Relaxed crystal structures

Ba24Ir(BO3)8P7 (P-3m1), relaxed in r2SCAN:
{"group": "P-3m1", "cell": {"a": 11.017, "c": 13.545}, "sites": [["Ir", "1a", 0, 0, 0], ["P", "3e", 0.5, 0, 0], ["P", "1b", 0, 0, 0.5], ["P", "3f", 0.5, 0, 0.5], ["Ba", "2c", 0, 0, 0.2469], ["Ba", "6i", 0.5003, 0.4997, 0.2488], ["Ba", "6i", 0.1646, 0.8354, 0.9033], ["Ba", "6i", 0.1668, 0.8332, 0.5995], ["Ba", "2d", "1/3", "2/3", 0.0974], ["Ba", "2d", "1/3", "2/3", 0.4007], ["B", "6i", 0.1667, 0.8333, 0.2491], ["B", "2d", "1/3", "2/3", 0.7526], ["O", "6i", 0.2393, 0.7607, 0.249], ["O", "6i", 0.7394, 0.2606, 0.2476], ["O", "12j", 0.7395, 0.7608, 0.249]]}

Ba24Rh(BO3)8P7 (P-3m1), relaxed in r2SCAN:
{"group": "P-3m1", "cell": {"a": 11.024, "c": 13.559}, "sites": [["Rh", "1a", 0, 0, 0], ["P", "3e", 0.5, 0, 0], ["P", "1b", 0, 0, 0.5], ["P", "3f", 0.5, 0, 0.5], ["Ba", "2c", 0, 0, 0.2468], ["Ba", "6i", 0.5002, 0.4998, 0.2494], ["Ba", "6i", 0.1657, 0.8343, 0.9026], ["Ba", "6i", 0.1666, 0.8334, 0.5994], ["Ba", "2d", "1/3", "2/3", 0.0982], ["Ba", "2d", "1/3", "2/3", 0.4011], ["B", "6i", 0.1667, 0.8333, 0.2493], ["B", "2d", "1/3", "2/3", 0.7514], ["O", "6i", 0.2393, 0.7607, 0.2495], ["O", "6i", 0.7393, 0.2607, 0.2487], ["O", "12j", 0.7395, 0.7608, 0.2491]]}

Ba23Pb(BO3)8P8 (P3m1), relaxed in r2SCAN:
{"group": "P3m1", "cell": {"a": 11.019, "c": 13.597}, "sites": [["Pb", "1a", 0, 0, 0.2223], ["Ba", "1a", 0, 0, 0.7541], ["Ba", "3d", 0.5007, 0.4993, 0.2524], ["Ba", "3d", 0.5008, 0.4992, 0.7475], ["P", "1a", 0, 0, 0.0142], ["P", "1a", 0, 0, 0.5112], ["P", "3d", 0.4999, 0.5001, -0.002], ["P", "3d", 0.4985, 0.5015, 0.4987], ["Ba", "3d", 0.1699, 0.8301, 0.9026], ["Ba", "3d", 0.1668, 0.8332, 0.6007], ["Ba", "3d", 0.8298, 0.1702, 0.0962], ["Ba", "3d", 0.8442, 0.1558, 0.3939], ["Ba", "1b", "1/3", "2/3", 0.1], ["Ba", "1b", "1/3", "2/3", 0.4011], ["Ba", "1c", "2/3", "1/3", 0.8968], ["Ba", "1c", "2/3", "1/3", 0.5904], ["B", "3d", 0.1662, 0.8338, 0.2434], ["B", "1c", "2/3", "1/3", 0.2505], ["B", "3d", 0.8334, 0.1666, 0.7515], ["B", "1b", "1/3", "2/3", 0.7517], ["O", "3d", 0.2388, 0.7612, 0.2482], ["O", "3d", 0.7394, 0.2606, 0.25], ["O", "6e", 0.74, 0.7612, 0.2413], ["O", "3d", 0.7608, 0.2392, 0.7468], ["O", "3d", 0.2607, 0.7393, 0.7517], ["O", "6e", 0.2603, 0.2391, 0.7541]]}

K3Ba70(BO3)24P23 (P-3), relaxed in r2SCAN:
{"group": "P-3", "cell": {"a": 19.112, "c": 13.745}, "sites": [["K", "1a", 0, 0, 0], ["K", "2d", "1/3", "2/3", 0.2493], ["P", "2d", "1/3", "2/3", 0.9944], ["P", "3e", 0.5, 0, 0], ["P", "6g", 0.1677, 0.3325, -0.0003], ["P", "1b", 0, 0, 0.5], ["P", "2d", "1/3", "2/3", 0.5058], ["P", "3f", 0.5, 0, 0.5], ["P", "6g", 0.1677, 0.3327, 0.5004], ["Ba", "2c", 0, 0, 0.2705], ["Ba", "2d", "1/3", "2/3", 0.7508], ["Ba", "6g", 0.4991, -0.0007, 0.2498], ["Ba", "6g", 0.17, 0.3352, 0.2551], ["Ba", "6g", 0.3347, 0.1684, 0.2546], ["Ba", "6g", 0.184, 0.1829, 0.8916], ["Ba", "6g", 0.3341, -0.0015, 0.8984], ["Ba", "6g", 0.3341, 0.5005, 0.8998], ["Ba", "6g", 0.5071, 0.3331, 0.8964], ["Ba", "6g", 0.1704, 0.1697, 0.5964], ["Ba", "6g", 0.3353, -0.0017, 0.5969], ["Ba", "6g", 0.3349, 0.5018, 0.5995], ["Ba", "6g", 0.5084, 0.3341, 0.603], ["B", "6g", 0.1662, 0.1656, 0.2497], ["B", "6g", 0.3348, -0.0011, 0.2544], ["B", "6g", 0.3338, 0.4993, 0.2508], ["B", "6g", 0.5001, 0.3332, 0.2508], ["O", "6g", 0.1657, 0.0925, 0.2493], ["O", "6g", 0.2388, 0.238, 0.2516], ["O", "6g", 0.0933, 0.1653, 0.2493], ["O", "6g", 0.3335, 0.9262, 0.2518], ["O", "6g", 0.4063, 0.072, 0.2516], ["O", "6g", 0.262, -0.0008, 0.2585], ["O", "6g", 0.3339, 0.4263, 0.2518], ["O", "6g", 0.4063, 0.5711, 0.25], ["O", "6g", 0.2608, 0.4979, 0.2508], ["O", "6g", 0.4996, 0.2604, 0.2506], ["O", "6g", 0.5725, 0.4057, 0.2502], ["O", "6g", 0.4274, 0.3331, 0.2517]]}

Ba24(BO3)8P7F (Cm), relaxed in r2SCAN:
{"group": "Cm", "cell": {"a": 19.146, "b": 11.016, "c": 13.684, "beta": 89.65}, "sites": [["F", "2a", 0.1153, 0, 0.0742], ["P", "2a", 0.4983, 0, -0.0046], ["P", "4b", 0.251, 0.253, -0.0003], ["P", "2a", -0.0019, 0, 0.4995], ["P", "2a", 0.4991, 0, 0.4988], ["P", "4b", 0.2506, 0.2512, 0.502], ["Ba", "2a", 0.0013, 0, 0.2533], ["Ba", "2a", 0.5015, 0, 0.2365], ["Ba", "4b", 0.2512, 0.2498, 0.2579], ["Ba", "2a", -0.0015, 0, 0.7439], ["Ba", "2a", 0.5, 0, 0.7446], ["Ba", "4b", 0.2484, 0.2511, 0.7509], ["Ba", "2a", 0.168, 0, 0.9015], ["Ba", "2a", 0.6629, 0, 0.9015], ["Ba", "4b", 0.9133, 0.26, 0.899], ["Ba", "2a", 0.1673, 0, 0.5979], ["Ba", "2a", 0.6679, 0, 0.5993], ["Ba", "4b", 0.9146, 0.2494, 0.5988], ["Ba", "2a", 0.8267, 0, 0.1013], ["Ba", "2a", 0.3289, 0, 0.1016], ["Ba", "4b", 0.0914, 0.2332, 0.1034], ["Ba", "2a", 0.8345, 0, 0.4026], ["Ba", "2a", 0.3381, 0, 0.4009], ["Ba", "4b", 0.0811, 0.2553, 0.403], ["B", "2a", 0.1676, 0, 0.2616], ["B", "2a", 0.6669, 0, 0.2507], ["B", "4b", 0.9177, 0.2491, 0.2494], ["B", "2a", 0.8323, 0, 0.7505], ["B", "2a", 0.3322, 0, 0.7466], ["B", "4b", 0.082, 0.2495, 0.7492], ["O", "2a", 0.2401, 0, 0.2548], ["O", "4b", 0.1318, 0.1092, 0.266], ["O", "2a", 0.7394, 0, 0.2549], ["O", "4b", 0.631, 0.1093, 0.2486], ["O", "4b", 0.9903, 0.2485, 0.2485], ["O", "4b", 0.8816, 0.3584, 0.2492], ["O", "4b", 0.8813, 0.1401, 0.2514], ["O", "2a", 0.7598, 0, 0.75], ["O", "4b", 0.8686, 0.1091, 0.7502], ["O", "2a", 0.2599, 0, 0.7472], ["O", "4b", 0.3685, 0.1089, 0.7468], ["O", "4b", 0.0095, 0.2496, 0.7482], ["O", "4b", 0.1184, 0.3585, 0.7489], ["O", "4b", 0.1181, 0.1404, 0.7501]]}

K3Ba70(BO3)24P23 (P-3m1), relaxed in r2SCAN:
{"group": "P-3m1", "cell": {"a": 11.043, "c": 41.166}, "sites": [["K", "1a", 0, 0, 0], ["K", "2d", "1/3", "2/3", 0.1366], ["P", "3e", 0.5, 0, 0], ["P", "2c", 0, 0, 0.1694], ["P", "6i", 0.5044, 0.4956, 0.1703], ["P", "2c", 0, 0, 0.3344], ["P", "6i", 0.4998, 0.5002, 0.3349], ["P", "1b", 0, 0, 0.5], ["P", "3f", 0.5, 0, 0.5], ["Ba", "2c", 0, 0, 0.0925], ["Ba", "6i", 0.493, 0.507, 0.0909], ["Ba", "2c", 0, 0, 0.2507], ["Ba", "6i", 0.5007, 0.4993, 0.2529], ["Ba", "2c", 0, 0, 0.4174], ["Ba", "6i", 0.4999, 0.5001, 0.4174], ["Ba", "6i", 0.8166, 0.1834, 0.0386], ["Ba", "2d", "1/3", "2/3", 0.0364], ["Ba", "6i", 0.8318, 0.1682, 0.138], ["Ba", "6i", 0.1709, 0.8291, 0.2017], ["Ba", "2d", "1/3", "2/3", 0.7968], ["Ba", "6i", 0.1655, 0.8345, 0.3018], ["Ba", "2d", "1/3", "2/3", 0.6972], ["Ba", "6i", 0.8334, 0.1666, 0.3675], ["Ba", "2d", "1/3", "2/3", 0.3673], ["Ba", "6i", 0.8333, 0.1667, 0.4673], ["Ba", "2d", "1/3", "2/3", 0.4673], ["B", "6i", 0.1651, 0.8349, 0.0845], ["B", "2d", "1/3", "2/3", 0.9104], ["B", "6i", 0.8336, 0.1664, 0.2521], ["B", "2d", "1/3", "2/3", 0.2521], ["B", "6i", 0.1666, 0.8334, 0.4174], ["B", "2d", "1/3", "2/3", 0.5826], ["O", "6i", 0.2373, 0.7627, 0.0835], ["O", "6i", 0.7389, 0.2611, 0.0892], ["O", "12j", 0.7424, 0.7621, 0.0853], ["O", "6i", 0.7611, 0.2389, 0.2533], ["O", "6i", 0.2608, 0.7392, 0.252], ["O", "12j", 0.2605, 0.2391, 0.2516], ["O", "6i", 0.2392, 0.7608, 0.4174], ["O", "6i", 0.7392, 0.2608, 0.4174], ["O", "12j", 0.7393, 0.7609, 0.4174]]}

K3Ba70(BO3)24P23 (P-3m1), no spin, relaxed in r2SCAN:
{"group": "P-3m1", "cell": {"a": 11.047, "c": 41.127}, "sites": [["K", "1a", 0, 0, 0], ["Ba", "2d", "1/3", "2/3", 0.1384], ["P", "3e", 0.5, 0, 0], ["P", "2c", 0, 0, 0.1693], ["P", "6i", 0.4961, 0.5039, 0.1678], ["P", "2c", 0, 0, 0.3347], ["P", "6i", 0.4983, 0.5017, 0.3348], ["P", "1b", 0, 0, 0.5], ["P", "3f", 0.5, 0, 0.5], ["Ba", "2c", 0, 0, 0.0935], ["Ba", "6i", 0.4961, 0.5039, 0.0892], ["Ba", "2c", 0, 0, 0.2536], ["Ba", "6i", 0.5037, 0.4963, 0.2517], ["Ba", "2c", 0, 0, 0.4176], ["Ba", "6i", 0.5, 0.5, 0.4173], ["Ba", "6i", 0.8185, 0.1815, 0.0389], ["Ba", "2d", "1/3", "2/3", 0.0364], ["Ba", "6i", 0.8289, 0.1711, 0.1397], ["Ba", "6i", 0.1674, 0.8326, 0.2033], ["K", "2d", "1/3", "2/3", 0.7943], ["Ba", "6i", 0.169, 0.831, 0.3021], ["Ba", "2d", "1/3", "2/3", 0.6967], ["Ba", "6i", 0.8339, 0.1661, 0.3673], ["Ba", "2d", "1/3", "2/3", 0.3678], ["Ba", "6i", 0.8332, 0.1668, 0.4673], ["Ba", "2d", "1/3", "2/3", 0.4675], ["B", "6i", 0.1657, 0.8343, 0.0851], ["B", "2d", "1/3", "2/3", 0.9105], ["B", "6i", 0.834, 0.166, 0.2532], ["B", "2d", "1/3", "2/3", 0.2517], ["B", "6i", 0.1666, 0.8334, 0.4175], ["B", "2d", "1/3", "2/3", 0.5829], ["O", "6i", 0.2385, 0.7615, 0.0854], ["O", "6i", 0.7388, 0.2612, 0.089], ["O", "12j", 0.7409, 0.7614, 0.085], ["O", "6i", 0.7623, 0.2377, 0.2559], ["O", "6i", 0.2608, 0.7392, 0.2517], ["O", "12j", 0.2593, 0.2385, 0.2517], ["O", "6i", 0.239, 0.761, 0.4177], ["O", "6i", 0.7392, 0.2608, 0.4171], ["O", "12j", 0.7394, 0.7609, 0.4173]]}

Rb3Ba70(BO3)24P23 (P-3m1), relaxed in r2SCAN:
{"group": "P-3m1", "cell": {"a": 11.05, "c": 41.234}, "sites": [["Rb", "1a", 0, 0, 0], ["Rb", "2d", "1/3", "2/3", 0.1396], ["P", "3e", 0.5, 0, 0], ["P", "2c", 0, 0, 0.1703], ["P", "6i", 0.5061, 0.4939, 0.1709], ["P", "2c", 0, 0, 0.3349], ["P", "6i", 0.4995, 0.5005, 0.3353], ["P", "1b", 0, 0, 0.5], ["P", "3f", 0.5, 0, 0.5], ["Ba", "2c", 0, 0, 0.0935], ["Ba", "6i", 0.4925, 0.5075, 0.091], ["Ba", "2c", 0, 0, 0.2519], ["Ba", "6i", 0.5008, 0.4992, 0.2531], ["Ba", "2c", 0, 0, 0.4176], ["Ba", "6i", 0.4999, 0.5001, 0.4176], ["Ba", "6i", 0.8159, 0.1841, 0.039], ["Ba", "2d", "1/3", "2/3", 0.0361], ["Ba", "6i", 0.8311, 0.1689, 0.1383], ["Ba", "6i", 0.1693, 0.8307, 0.2025], ["Ba", "2d", "1/3", "2/3", 0.7961], ["Ba", "6i", 0.1662, 0.8338, 0.3022], ["Ba", "2d", "1/3", "2/3", 0.6967], ["Ba", "6i", 0.8335, 0.1665, 0.3678], ["Ba", "2d", "1/3", "2/3", 0.3677], ["Ba", "6i", 0.8332, 0.1668, 0.4674], ["Ba", "2d", "1/3", "2/3", 0.4674], ["B", "6i", 0.1647, 0.8353, 0.0843], ["B", "2d", "1/3", "2/3", 0.91], ["B", "6i", 0.8336, 0.1664, 0.2528], ["B", "2d", "1/3", "2/3", 0.2523], ["B", "6i", 0.1666, 0.8334, 0.4176], ["B", "2d", "1/3", "2/3", 0.5825], ["O", "6i", 0.2368, 0.7632, 0.0827], ["O", "6i", 0.7388, 0.2612, 0.0895], ["O", "12j", 0.7429, 0.7623, 0.0856], ["O", "6i", 0.7612, 0.2388, 0.2541], ["O", "6i", 0.2609, 0.7391, 0.2522], ["O", "12j", 0.2603, 0.239, 0.2522], ["O", "6i", 0.2391, 0.7609, 0.4177], ["O", "6i", 0.7392, 0.2608, 0.4175], ["O", "12j", 0.7393, 0.7609, 0.4176]]}

K3Ba70(BO3)24P23 (C2/m), relaxed in r2SCAN:
{"group": "C2/m", "cell": {"a": 19.114, "b": 11.055, "c": 41.074, "beta": 89.81}, "sites": [["K", "2a", 0, 0, 0], ["K", "4i", 0.8233, 0, 0.0392], ["P", "2b", 0, 0.5, 0], ["P", "4e", 0.25, 0.25, 0], ["P", "4i", 0.0043, 0, 0.1699], ["P", "4i", 0.5025, 0, 0.1685], ["P", "8j", 0.2515, 0.2475, 0.1691], ["P", "4i", 0.0009, 0, 0.3346], ["P", "4i", 0.5011, 0, 0.3344], ["P", "8j", 0.2514, 0.2503, 0.3345], ["P", "2c", 0, 0, 0.5], ["P", "2d", 0, 0.5, 0.5], ["P", "4f", 0.25, 0.25, 0.5], ["Ba", "4i", 0.0008, 0, 0.092], ["Ba", "4i", 0.4988, 0, 0.0858], ["Ba", "8j", 0.2567, 0.2529, 0.0851], ["Ba", "4i", 0.0018, 0, 0.2521], ["Ba", "4i", 0.5017, 0, 0.2519], ["Ba", "8j", 0.2517, 0.2499, 0.2516], ["Ba", "4i", 0.0007, 0, 0.4173], ["Ba", "4i", 0.5007, 0, 0.4173], ["Ba", "8j", 0.2507, 0.25, 0.4172], ["Ba", "8j", 0.0943, 0.2699, 0.0368], ["Ba", "4i", 0.3296, 0, 0.0343], ["Ba", "4i", 0.8342, 0, 0.1377], ["Ba", "4i", 0.3335, 0, 0.1356], ["Ba", "8j", 0.0881, 0.2512, 0.136], ["Ba", "4i", 0.1688, 0, 0.202], ["Ba", "4i", 0.6681, 0, 0.2019], ["Ba", "8j", 0.9191, 0.2513, 0.2015], ["Ba", "4i", 0.1683, 0, 0.302], ["Ba", "4i", 0.6684, 0, 0.3018], ["Ba", "8j", 0.9178, 0.2498, 0.3017], ["Ba", "4i", 0.8344, 0, 0.3673], ["Ba", "4i", 0.3344, 0, 0.3673], ["Ba", "8j", 0.0842, 0.2501, 0.3672], ["Ba", "4i", 0.8336, 0, 0.4673], ["Ba", "4i", 0.3336, 0, 0.4673], ["Ba", "8j", 0.0836, 0.25, 0.4673], ["B", "4i", 0.1687, 0, 0.0849], ["B", "4i", 0.6693, 0, 0.0888], ["B", "8j", 0.9204, 0.2501, 0.0869], ["B", "4i", 0.8351, 0, 0.2515], ["B", "4i", 0.3352, 0, 0.2518], ["B", "8j", 0.085, 0.2501, 0.2519], ["B", "4i", 0.1673, 0, 0.4172], ["B", "4i", 0.6673, 0, 0.4173], ["B", "8j", 0.9173, 0.25, 0.4173], ["O", "4i", 0.2415, 0, 0.0854], ["O", "8j", 0.1326, 0.109, 0.0847], ["O", "4i", 0.7407, 0, 0.0916], ["O", "8j", 0.6328, 0.1081, 0.087], ["O", "8j", 0.9931, 0.2506, 0.0854], ["O", "8j", 0.8835, 0.3589, 0.0855], ["O", "8j", 0.8846, 0.1423, 0.09], ["O", "4i", 0.7625, 0, 0.2515], ["O", "8j", 0.8714, 0.1087, 0.2514], ["O", "4i", 0.2626, 0, 0.2522], ["O", "8j", 0.3715, 0.1087, 0.2516], ["O", "8j", 0.0124, 0.2502, 0.2517], ["O", "8j", 0.1213, 0.3589, 0.2518], ["O", "8j", 0.1213, 0.1415, 0.2522], ["O", "4i", 0.2399, 0, 0.4172], ["O", "8j", 0.131, 0.1087, 0.4172], ["O", "4i", 0.7399, 0, 0.4173], ["O", "8j", 0.631, 0.1087, 0.4172], ["O", "8j", 0.9899, 0.25, 0.4173], ["O", "8j", 0.8811, 0.3587, 0.4173], ["O", "8j", 0.8811, 0.1413, 0.4173]]}

Ba24Ir(BO3)8P7 (Cm), relaxed in r2SCAN:
{"group": "Cm", "cell": {"a": 19.403, "b": 11.041, "c": 13.482, "beta": 90.63}, "sites": [["Ir", "2a", 0.0505, 0, 0.0454], ["P", "2a", 0.4975, 0, -0.0054], ["P", "4b", 0.2539, 0.2575, -0.0042], ["P", "2a", 0, 0, 0.5094], ["P", "2a", 0.5038, 0, 0.5], ["P", "4b", 0.2473, 0.2521, 0.5003], ["Ba", "2a", 0.9864, 0, 0.2686], ["Ba", "2a", 0.4971, 0, 0.2523], ["Ba", "4b", 0.2459, 0.2277, 0.2466], ["Ba", "2a", 0.0034, 0, 0.7513], ["Ba", "2a", 0.5031, 0, 0.7474], ["Ba", "4b", 0.25, 0.2504, 0.7469], ["Ba", "2a", 0.1737, 0, 0.9093], ["Ba", "2a", 0.6706, 0, 0.8981], ["Ba", "4b", 0.9137, 0.2615, 0.8992], ["Ba", "2a", 0.1671, 0, 0.5991], ["Ba", "2a", 0.6653, 0, 0.5973], ["Ba", "4b", 0.917, 0.2496, 0.5974], ["Ba", "2a", 0.8228, 0, 0.1083], ["Ba", "2a", 0.3333, 0, 0.1031], ["Ba", "4b", 0.082, 0.263, 0.091], ["Ba", "2a", 0.8206, 0, 0.4007], ["Ba", "2a", 0.3309, 0, 0.3981], ["Ba", "4b", 0.0841, 0.2496, 0.3955], ["B", "2a", 0.1139, 0, 0.1805], ["B", "2a", 0.6639, 0, 0.2497], ["B", "4b", 0.9151, 0.249, 0.2522], ["B", "2a", 0.8359, 0, 0.7517], ["B", "2a", 0.3347, 0, 0.7477], ["B", "4b", 0.0844, 0.2489, 0.7524], ["O", "2a", 0.2592, 0, 0.248], ["O", "4b", 0.1192, 0.1092, 0.226], ["O", "2a", 0.7352, 0, 0.2484], ["O", "4b", 0.6282, 0.1089, 0.25], ["O", "4b", 0.9866, 0.2456, 0.2533], ["O", "4b", 0.8819, 0.3585, 0.2507], ["O", "4b", 0.8767, 0.1421, 0.2528], ["O", "2a", 0.7643, 0, 0.7479], ["O", "4b", 0.8722, 0.1086, 0.7538], ["O", "2a", 0.2636, 0, 0.7461], ["O", "4b", 0.3709, 0.1087, 0.7488], ["O", "4b", 0.0126, 0.2486, 0.7546], ["O", "4b", 0.12, 0.358, 0.75], ["O", "4b", 0.1202, 0.1403, 0.7528]]}

Ba24Ir(BO3)8P7 (P3m1), relaxed in r2SCAN:
{"group": "P3m1", "cell": {"a": 10.975, "c": 13.539}, "sites": [["Ir", "1c", "2/3", "1/3", 0.2512], ["Ba", "1a", 0, 0, 0.2324], ["Ba", "1a", 0, 0, 0.7333], ["Ba", "3d", 0.4997, 0.5003, 0.2529], ["Ba", "3d", 0.4987, 0.5013, 0.7559], ["B", "1a", 0, 0, 0.9887], ["O", "3d", 0.9273, 0.0727, 0.9875], ["P", "1a", 0, 0, 0.4928], ["P", "3d", 0.4981, 0.5019, 0.0003], ["P", "3d", 0.4978, 0.5022, 0.5006], ["Ba", "3d", 0.1583, 0.8417, 0.9074], ["Ba", "3d", 0.1718, 0.8282, 0.5999], ["Ba", "3d", 0.8151, 0.1849, 0.0976], ["Ba", "3d", 0.8341, 0.1659, 0.4028], ["Ba", "1b", "1/3", "2/3", 0.0941], ["Ba", "1b", "1/3", "2/3", 0.4011], ["Ba", "1c", "2/3", "1/3", 0.8981], ["Ba", "1c", "2/3", "1/3", 0.5956], ["B", "3d", 0.1658, 0.8342, 0.2485], ["B", "3d", 0.8339, 0.1661, 0.7486], ["B", "1b", "1/3", "2/3", 0.7546], ["O", "3d", 0.2387, 0.7613, 0.2501], ["O", "6e", 0.7414, 0.7609, 0.2476], ["O", "3d", 0.761, 0.239, 0.7498], ["O", "3d", 0.2604, 0.7396, 0.754], ["O", "6e", 0.2588, 0.2384, 0.7479]]}
